Relaxed surfaces of Sr2V3O9 (Cc)

Miller indices refer to the conventional cell with roughly a = 7.6 Å, b = 16.3 Å, c = 7.0 Å, beta = 119.9°. A slab's termination, or an adsorbate's site, needn't be the most stable one. Unless it was free, the lattice is the bulk crystal's, which may come from another functional.

A (11-1) slab (36 O, 8 Sr and 12 V atoms), relaxed in r2SCAN+U with the first 15 atoms held:
56
Lattice="7.2904 0 0 -2.1188 8.7079 0 0 0 27.1017" pbc="T T F"
O 0.397 0.179 6.282
O 3.143 0.766 6.9
Sr 3.307 8.232 7.254
V 1.519 0.785 7.356
O 2.333 5.833 7.46
O 4.395 3.818 7.797
O 0.981 2.503 8.003
Sr -0.075 5.936 8.266
V 3.619 5.15 8.41
O 4.755 6.458 8.588
O -0.618 8.443 8.687
O 6.112 1.277 9.203
O 2.142 8.005 9.414
V 0.021 2.432 9.5
Sr 3.664 1.9 9.684
O 3.021 4.615 9.971
O -0.521 3.976 10.053
Sr 5.065 7.982 10.647
O 1.019 1.773 10.669
O 0.163 6.44 10.679
V 1.511 7.541 10.902
O 3.067 0.186 11.683
O 5.174 5.447 11.671
V -0.532 4.978 11.836
O 2.81 6.796 11.817
O 3.828 2.983 11.919
V 3.083 4.818 11.889
O 5.722 0.939 12.098
O 1.499 4.353 12.138
V 5.127 2.284 12.878
Sr 1.583 1.878 13.123
O 6.435 3.438 13.061
O -1.653 8.155 13.107
O -0.048 5.937 13.539
O 3.594 5.116 13.799
Sr 3.125 7.895 14.074
V -0.684 7.378 14.238
O 4.439 1.774 14.32
O 0.544 8.426 14.743
O -0.013 1.508 15.037
O 1.888 3.43 15.288
V 3.067 4.653 15.378
Sr -0.575 4.187 15.6
O 5.563 6.875 15.57
O 2.421 6.135 16.084
O 4.293 3.979 16.286
O 5.453 0.039 16.439
V 6.93 1.057 16.603
Sr 3.301 1.445 16.594
O 1.046 0.252 17.323
O 6.557 2.438 17.398
O -0.241 5.811 17.549
V -1.314 7.039 17.457
V 2.77 7.297 17.556
O 4.373 6.875 18.296
O 1.551 8.128 18.263
